Relaxed structures: amorphous Hf56La24Sr20 oxide

A learned potential made each cell by melting and quenching, and DFT then relaxed it at 0 K.

A cell of the glass, with its volume free (Hf21La8O62Sr8), relaxed in r2SCAN+rVV10:
99
Lattice="11.3008 0 0 0 11.3008 0 0 0 11.3008" pbc="T T T"
O 4.927 8.482 0.154
O 10.588 8.41 0.265
Sr 6.42 4.292 0.643
La 9.515 10.7 0.589
Hf 3.402 3.186 0.689
O 2.296 1.398 0.79
O 1.914 8.872 0.84
Sr 3.565 10.671 0.971
O 6.122 10.684 1.044
Hf 0.321 4.686 1.065
O 5.016 2 1.19
O 10.792 1.491 1.469
Sr 3.371 6.919 1.501
O 7.428 6.871 1.48
Hf 6.44 8.671 1.513
O 0.876 6.45 1.626
O 4.263 4.687 1.671
O 7.604 2.723 2.014
Hf 0.422 8.417 2.017
O 1.765 3.589 2.066
Hf 6.369 1.026 2.305
O 10.203 4.155 2.442
Hf 1.279 1.571 2.605
O 10.135 9.553 2.583
Hf 9.368 2.246 2.748
O 8.383 0.342 2.812
O 5.023 7.894 2.858
O 1.391 10.926 2.991
O 4.812 10.812 3.2
O 7.092 9.165 3.42
Sr 3.304 4.423 3.819
La 7.333 6.566 3.764
O 1.073 8.291 3.973
O 5.84 1.807 4.108
O 2.844 1.96 4.052
O 0.082 2.287 4.131
Hf 8.912 9.722 4.138
O 0.993 5.075 4.527
O 9.234 7.821 4.504
Hf 4.838 9.016 4.522
O 5.518 5.201 4.604
O 9.068 2.499 4.745
Hf 4.29 0.732 4.751
Hf 10.521 4.326 4.904
O 8.695 5.137 4.865
Hf 1.12 10.074 4.86
O 10.442 10.812 5.028
O 3.143 10.215 5.132
O 3.68 7.479 5.347
Sr 6.967 3.409 5.486
O 5.581 10.638 5.766
Hf 10.434 1.384 5.872
O 6.089 8.067 5.895
La 1.452 6.791 6.063
Hf 4.89 6.083 6.268
La 2.086 2.783 6.363
O 3.125 4.991 6.415
O 8.476 9.564 6.362
O 0.943 0.608 6.544
O 10.646 5.66 6.616
O 3.915 1.268 6.674
O 11.002 3.232 6.688
La 8.856 7.046 6.738
O 1.014 9.082 6.662
O 6.878 5.866 6.914
Hf 6.695 9.796 7.089
O 9.15 1.046 7.309
O 5.479 3.741 7.39
Sr 2.952 10.416 7.597
Sr 10.411 10.092 7.785
O 6.945 0.078 8.425
O 4.58 5.994 8.358
O 1.21 5.605 8.534
O 2.551 2.813 8.598
Hf 10.604 4.716 8.569
Hf 6.648 4.888 8.641
La 5.002 1.925 8.705
O 8.714 5.366 8.674
O 10.128 7.844 8.735
O 6.05 8.885 8.797
O 3.006 8.518 8.994
Hf 8.693 1.529 9.198
Hf 2.973 4.756 9.17
O 7.251 3.037 9.332
O 10.176 2.938 9.364
Hf 4.619 7.57 9.676
O 10.257 0.195 9.796
O 4.527 11.208 9.933
La 1.024 7.609 10.045
Sr 0.829 1.749 10.142
O 6.434 6.175 10.177
O 4.462 3.74 10.277
Hf 6.375 10.501 10.261
O 3.138 6.357 10.505
O 10.703 5.433 10.645
La 8.787 7.057 10.618
O 7.766 0.65 10.801
O 1.767 4.022 10.862
O 7.735 9.126 11.153

A cell of the glass, with its volume free (Hf21La10O64Sr7), relaxed in r2SCAN+rVV10:
102
Lattice="11.3568 0 0 0 11.3568 0 0 0 11.3568" pbc="T T T"
O 4.694 3.565 0.074
Hf 2.628 3.811 0.312
Hf 7.966 1.153 0.406
O 9.879 4.355 0.408
O 3.283 8.685 0.438
O 7.541 5.541 0.637
O 0.86 7.703 0.838
O 4.65 0.601 0.88
Hf 2.748 6.879 1.169
O 1.346 10.937 1.219
O 9.837 0.811 1.297
O 7.348 2.964 1.265
O 1.213 2.418 1.362
La 9.402 9.627 1.351
Sr 5.568 9.764 1.414
O 1.531 5.097 1.539
O 7.522 8.288 1.525
Hf 2.82 0.93 1.638
O 4.24 5.646 1.998
Hf 5.475 3.712 2.072
O 3.437 2.904 2.247
Hf 8.73 4.522 2.168
O 7.574 0.241 2.267
O 9.313 6.278 2.847
Hf 1.292 3.626 3.054
O 10.745 3.928 3.062
O 6.762 4.912 3.086
O 2.428 7.458 3.166
O 3.367 11.2 3.161
O 10.194 9.1 3.443
La 9.96 1.452 3.598
O 5.974 2.226 3.614
Sr 1.499 9.808 3.682
La 7.465 7.45 3.791
La 11.303 6.641 3.875
O 6.269 9.745 3.883
O 1.364 1.864 4.036
O 8.561 3.355 4.02
Hf 3.812 6.21 3.967
Hf 6.879 0.198 4.163
O 4.579 4.285 4.373
O 5.244 7.433 4.387
O 2.049 4.868 4.474
Sr 3.843 1.622 4.614
Hf 6.595 3.82 4.958
O 8.665 11.231 4.964
O 11.265 11.236 4.994
Hf 10.048 9.579 5.438
O 0.34 8.356 5.463
O 7.732 5.362 5.622
O 5.445 0.232 5.693
O 10.651 5.567 5.814
O 8.602 8.253 5.755
O 10.591 2.388 5.927
La 4.671 9.256 5.881
Hf 0.959 1.32 5.964
Hf 9.414 4.038 5.951
O 3.464 6.401 6.035
O 7.619 2.518 6.201
Hf 3.44 4.444 6.223
O 2.306 11.166 6.285
O 2.449 2.644 6.497
O 5.31 3.891 6.757
Sr 1.123 6.774 7.228
O 2.735 8.778 7.367
La 6.029 1.512 7.525
La 8.257 6.671 7.509
O 10.763 9.923 7.638
Sr 9.492 1.201 7.823
O 5.76 8.812 7.76
O 9.079 4.138 7.924
Hf 1.515 10.191 7.887
O 7.599 11.276 8.034
O 0.788 1.262 8.147
O 2.585 4.694 8.059
Hf 2.161 2.763 8.644
O 10.381 6.796 8.672
O 4.12 2.509 8.779
O 8.278 8.555 9.089
Hf 6.763 9.938 9.201
Sr 4.844 4.909 9.302
Hf 10.267 8.715 9.323
O 5.089 11.159 9.337
O 7.04 5.975 9.415
O 0.994 8.319 9.446
Sr 3.926 8.416 9.404
O 2.27 10.566 9.684
O 6.634 2.055 10.145
O 9.285 1.793 10.25
O 1.154 3.713 10.157
La 8.163 3.972 10.171
Hf 4.742 1.426 10.442
O 5.97 8.455 10.615
O 10.842 10.147 10.719
O 2.7 1.822 10.795
O 2.97 5.768 10.813
La 11.29 5.892 10.849
La 0.036 1.335 11.006
O 7.559 10.693 11.043
Hf 7.558 7.287 11.058
O 9.591 7.702 11.122
Hf 1.431 9.449 11.174

A cell of the glass, with its volume free (Hf21La8O62Sr8), relaxed in r2SCAN+rVV10:
99
Lattice="11.4324 0 0 0 11.4324 0 0 0 11.4324" pbc="T T T"
Sr 0.798 4.81 0.259
O 9.389 8.957 0.372
Hf 3.217 9.667 0.529
La 4.256 6.052 0.732
Hf 11.307 8.473 0.67
O 11.173 0.219 0.787
O 7.264 2.198 0.847
O 9.83 5.007 0.818
Hf 7.287 9.535 0.907
Hf 8.158 4.093 1.127
O 5.311 9.795 1.117
Sr 5.254 0.849 1.295
Hf 9.256 0.896 1.435
Hf 1.737 1.057 1.51
O 3.195 7.978 1.693
O 3.379 2.143 1.827
O 2.37 5.251 2.027
O 2.287 10.633 2.157
O 7.6 11.22 2.22
O 9.187 2.578 2.531
O 0.255 7.707 2.482
O 7.685 8.581 2.645
O 7.609 4.949 2.766
O 0.878 1.873 3.059
Hf 2.21 6.933 3.131
O 10.035 11.416 3.149
La 9.288 6.736 3.404
Sr 2.579 3.373 3.841
O 4.133 6.542 3.792
La 0.563 10.037 4.048
Hf 8.413 10.387 3.952
Sr 7.069 2.978 4.148
Sr 5.707 8.284 4.061
O 9.723 9.003 4.462
La 10.614 2.025 4.571
O 1.953 8.335 4.632
O 1.942 5.718 4.937
O 7.818 6.885 5.152
O 6.759 10.125 5.175
O 8.696 0.349 5.446
O 5.283 4.457 5.363
O 10.695 6.476 5.421
O 0.696 0.225 5.646
O 3.535 1.877 5.582
Hf 3.836 5.988 5.761
O 1.08 2.837 5.857
O 8.141 4.13 5.884
Hf 0.996 7.233 6.137
O 6.336 1.785 6.245
O 5.437 7.117 6.283
Hf 6.849 5.617 6.371
O 0.055 8.938 6.64
La 9.301 7.991 6.702
Hf 2.018 1.21 6.839
Hf 4.714 2.91 6.819
Hf 7.03 11.393 6.755
O 9.972 2.399 6.854
O 2.951 7.265 7.147
Sr 10.354 0.029 7.276
O 3.486 4.588 7.282
La 0.252 4.014 7.618
Hf 8.373 3.171 7.695
O 6.256 4.027 7.805
O 8.217 9.95 7.825
O 5.473 10.664 7.867
O 0.816 6.402 8.028
O 2.447 10.944 7.977
O 3.724 1.797 8.21
O 7.418 6.431 8.171
O 8.001 1.163 8.341
O 0.677 1.618 8.493
O 9.614 4.549 8.474
La 5.666 8.319 8.498
Hf 2.716 5.898 8.839
Sr 1.151 8.998 8.889
O 9.862 8.156 9.008
Hf 4.043 11.268 9.172
O 4.797 6.333 9.282
O 1.758 4.263 9.418
O 10.631 10.788 9.571
Hf 6.208 4.924 9.68
O 7.672 3.442 9.792
Hf 8.914 9.701 9.755
O 3.969 9.375 9.956
La 9.292 6.195 10.109
O 5.524 1.006 10.22
Hf 7.43 1.523 10.297
Hf 11.27 1.141 10.371
Sr 3.239 2.645 10.426
O 7.163 8.746 10.404
O 2.623 6.455 10.744
O 9.569 1.921 10.946
O 4.897 4.172 10.908
O 11.297 6.942 11.013
O 3.112 0.194 11.149
O 1.37 9.36 11.227
O 8.109 11.17 11.171
O 7.227 5.584 11.323
O 1.1 2.303 11.415

A cell of the glass, with its volume free (Hf21La10O64Sr7), relaxed in r2SCAN+rVV10:
102
Lattice="11.5514 0 0 0 11.5514 0 0 0 11.5514" pbc="T T T"
Sr 7.581 0.455 0.035
O 2.001 0.852 0.105
O 8.887 2.715 0.053
O 6.484 4.745 0.079
Sr 10.206 9.279 0.153
La 2.444 7.153 0.501
O 0.037 7.29 0.471
O 5.476 1.482 0.61
Hf 5.111 3.384 0.674
O 6.162 10.011 0.787
Sr 3.961 10.92 0.852
O 10.648 1.242 0.976
O 7.892 7.899 1.011
O 9.485 5.25 1.131
O 3.309 4.389 1.153
Hf 10.353 3.287 1.515
Hf 0.926 0.73 1.829
O 0.928 2.778 1.818
O 3.233 8.698 1.898
O 8.755 10.539 1.875
O 0.095 10.41 2.032
Hf 10.857 6.532 2.142
La 7.268 5.821 2.298
Hf 7.057 9.422 2.491
O 5.818 3.598 2.619
O 1.32 6.652 2.656
O 2.659 11.533 2.831
O 11.169 4.639 3.013
O 6.164 7.757 3.04
O 10.512 8.262 3.046
O 9.186 3.023 3.172
La 1.879 4.438 3.238
Hf 10.056 10.222 3.329
La 1.724 9.018 3.378
O 9.191 6.032 3.797
O 6.523 10.977 3.799
O 0.478 0.76 3.979
Sr 7.348 1.822 3.977
O 3.275 2.663 4.033
O 8.339 9.224 4.208
Hf 4.881 3.91 4.368
Hf 2.631 0.884 4.642
O 6.366 5.321 4.567
Hf 9.848 4.295 4.655
O 3.524 5.322 4.806
O 9.418 11.485 4.885
Sr 5.003 7.402 4.993
O 11.313 9.621 5.106
La 9.39 7.65 5.517
O 2.467 7.879 5.537
O 2.254 10.532 5.585
Hf 7.442 10.613 5.574
O 5.887 2.985 5.723
Hf 11.338 0.12 5.775
O 4.281 0.645 5.765
O 8.41 3.29 5.76
O 11.497 4.011 5.782
O 1.425 1.471 6.309
O 5.711 9.686 6.338
O 9.319 5.501 6.444
Hf 6.979 4.805 6.469
O 7.071 6.86 6.521
Hf 1.114 8.943 6.595
O 7.513 0.687 6.802
O 0.063 7.247 6.929
Hf 3.939 10.606 6.871
O 10.377 1.42 6.966
O 8.243 9.279 6.964
La 2.864 5.963 7.065
O 5.012 4.859 7.316
Hf 0.377 2.758 7.443
O 0.145 10.546 7.512
Hf 8.588 2.283 7.585
O 4.707 7.529 7.727
Hf 10.868 5.52 7.784
Hf 6.617 8.291 7.849
Sr 5.004 2.213 7.863
O 2.582 9.302 7.974
O 1.186 4.543 8.079
O 7.301 3.734 8.279
O 3.734 0.194 8.431
O 10.145 3.575 8.358
Sr 9.408 10.684 8.522
O 0.696 1.897 9.277
O 10.118 6.293 9.33
O 5.61 9.444 9.294
O 8.797 1.298 9.368
O 2.98 6.543 9.513
O 7.15 7.117 9.452
Hf 3.831 8.421 9.46
La 1.588 11.161 9.506
La 5.267 5.504 9.638
O 4.278 3.428 10.261
O 8.208 9.782 10.337
O 10.924 11.262 10.326
La 8.81 4.825 10.449
Hf 10.459 1.704 10.503
O 2.611 9.376 10.732
La 1.948 3.215 11.014
O 4.903 7.533 11.024
Hf 6.785 8.559 10.993
O 11.212 3.61 11.125

A cell of the glass, with its volume free (Hf21La8O62Sr8), relaxed in r2SCAN+rVV10:
99
Lattice="11.4095 0 0 0 11.4095 0 0 0 11.4095" pbc="T T T"
Hf 6.007 3.939 0.01
Hf 8.331 7.158 0.009
O 4.493 7.124 0.27
Hf 3.805 1.636 0.375
O 7.447 11.027 0.388
O 4.033 3.719 0.495
O 3.249 11.008 0.528
O 6.932 5.632 0.658
Sr 5.354 9.843 0.977
Hf 7.038 1.382 1.149
O 1.521 5.384 1.076
Hf 1.575 10.015 1.107
O 9.859 6.501 1.246
O 10.628 3.75 1.328
O 7.198 8.129 1.442
O 1.354 8.109 1.546
O 2.265 2.141 1.729
O 5.155 0.849 1.828
Hf 5.661 6.76 1.926
Sr 9.108 9.805 1.937
O 6.459 3.322 1.99
Hf 2.738 4.115 2.216
O 0.069 10.809 2.28
Sr 8.612 4.664 2.408
Sr 11.257 1.842 2.62
O 4.579 8.281 2.583
O 8.471 1.174 2.685
O 4.329 5.344 2.702
La 0.172 6.563 3.037
O 2.553 10.174 3.001
O 6.664 5.927 3.602
O 1.496 4.696 3.714
O 3.741 3.204 3.829
Hf 5.687 3.918 3.838
La 3.826 0.914 3.943
O 10.638 8.776 3.899
Hf 0.797 10.084 4.123
Hf 3.793 8.912 4.217
O 9.892 5.643 4.389
O 5.201 10.375 4.393
Hf 7.943 1.68 4.528
O 5.96 1.94 4.582
O 7.789 3.722 4.567
O 1.164 0.699 4.65
O 1.847 7.974 4.725
O 7.636 8.306 5.183
Sr 3.231 5.768 5.297
O 9.753 2.27 5.38
O 4.986 7.746 5.351
O 7.988 11.296 5.534
Sr 1.23 3.113 5.648
O 5.399 4.781 5.619
Hf 6.557 6.505 5.611
O 2.768 10.121 5.585
Hf 6.578 9.858 5.738
Hf 9.414 4.375 5.911
La 9.822 8.144 6.049
O 0.179 10.117 6.115
O 3.374 1.427 6.323
Hf 1.879 0.254 6.639
O 11.166 4.618 6.676
O 8.441 6.135 6.683
Hf 1.798 8.613 6.762
O 2.718 4.27 7.031
La 9.837 0.461 7.17
Sr 4.729 3.142 7.437
O 3.035 7.294 7.353
O 0.549 1.368 7.546
O 6.06 6.233 7.607
O 0.224 7.686 7.56
O 6.161 9.441 7.55
O 8.478 3.776 7.795
O 9.386 9.679 8.013
O 2.098 10.17 8.132
O 7.172 0.98 8.375
La 1.286 5.484 8.352
Hf 7.728 5.639 8.6
La 4.763 7.515 9.048
O 9.659 1.364 9.315
Hf 8.026 2.452 9.298
La 7.425 10.171 9.398
O 6.498 4.202 9.456
O 7.225 7.397 9.688
La 11.169 8.918 9.676
O 3.094 6.013 9.783
O 3.033 1.234 9.937
O 0.327 4.05 9.912
O 4.907 9.91 9.926
Hf 3.066 10.601 9.897
Sr 0.515 1.754 9.969
O 9.185 5.638 10.152
O 0.502 6.811 10.446
O 2.38 8.823 10.639
O 0.764 10.8 10.8
O 5.657 1.92 10.968
O 9.29 8.889 11.007
O 7.923 2.802 11.336
Hf 10.952 5.126 11.321
Hf 2.422 6.913 11.405

A cell of the glass, with its volume free (Hf21La10O64Sr7), relaxed in r2SCAN+rVV10:
102
Lattice="11.4947 0 0 0 11.4947 0 0 0 11.4947" pbc="T T T"
Hf 7.406 1.774 0.401
O 7.762 8.693 0.421
O 0.543 11.341 0.439
La 3.756 2.878 0.452
O 1.774 4.607 0.477
Hf 8.625 10.455 0.615
O 9.308 0.961 0.726
O 2.435 9.291 0.663
O 7.722 3.766 0.831
O 6.862 11.362 0.97
Hf 0.418 9.271 1.135
La 5.428 9.339 1.167
O 10.487 5.03 1.347
O 4.95 4.888 1.533
Hf 2.619 11.293 1.485
Hf 0.868 5.616 1.932
O 9.954 9.681 1.856
O 2.28 1.654 2.032
La 9.133 7.202 1.984
Sr 11.411 2.314 2.08
O 6.147 2.077 2.161
O 0.073 7.576 2.355
Hf 6.518 4.065 2.619
O 5.484 7.514 2.56
O 4.246 10.935 2.651
O 1.335 10.026 2.922
O 7.742 5.615 2.953
O 2.334 6.672 3.027
O 1.028 4.19 3.181
Hf 4.252 6.13 3.224
O 6.877 10.039 3.3
Hf 6.001 0.397 3.384
O 10.152 1.314 3.725
O 5.016 4.417 4.039
Sr 9.317 10.647 4.067
O 7.604 3.455 4.235
Hf 1.096 8.342 4.2
O 9.111 7.191 4.345
O 7.489 0.848 4.756
O 4.819 1.066 4.809
Sr 2.676 0.116 4.897
Hf 8.572 5.229 4.906
La 6.438 8.239 4.852
O 4.335 7.04 4.986
Hf 9.085 2.185 5.065
O 10.21 3.997 5.059
O 11.131 9.419 5.152
La 1.151 4.183 5.404
O 0.287 6.903 5.447
O 2.433 9.091 5.471
O 6.956 6.127 5.781
O 1.258 1.967 5.883
La 5.64 2.986 5.886
Hf 9.88 8.048 6.028
O 8.336 9.292 6.011
O 9.469 1.168 6.692
O 8.062 3.829 6.69
Hf 3.451 7.728 6.686
O 2.612 5.78 6.754
O 5.237 8.833 6.847
O 9.382 6.166 6.903
Sr 7.593 11.309 7.239
O 3.41 3.192 7.276
Sr 0.745 10.195 7.473
O 2.721 0.248 7.555
Hf 7.505 5.655 7.663
Hf 1.802 1.976 7.814
O 5.75 4.544 7.765
O 6.07 1.714 7.941
La 0.427 6.345 7.852
O 10.555 8.422 7.925
O 0.627 3.771 8.029
O 1.859 8.127 8.014
Sr 9.806 2.973 8.167
Hf 3.752 4.902 8.354
O 4.365 6.873 8.401
O 7.283 7.336 8.821
O 0.16 0.922 8.871
Hf 5.615 8.608 8.887
O 3.822 9.573 9.178
O 6.474 10.351 9.207
La 4.45 0.233 9.261
Hf 6.444 3.128 9.268
O 7.897 4.633 9.463
O 2.14 5.588 9.492
O 10.733 5.221 9.815
O 2.362 2.624 9.854
La 9.376 8.059 9.874
O 8.256 2.2 10.057
O 4.809 4.25 10.068
Hf 0.971 4.046 10.164
La 2.674 7.913 10.247
O 9.628 10.526 10.37
Hf 10.799 0.721 10.649
O 5.74 1.967 10.781
O 5.045 7.954 10.827
O 10.942 2.8 10.983
O 0.057 8.151 11.026
Hf 9.372 4.493 11.16
Sr 6.248 5.986 11.194
O 8.691 6.318 11.361
O 3.699 0.383 11.475
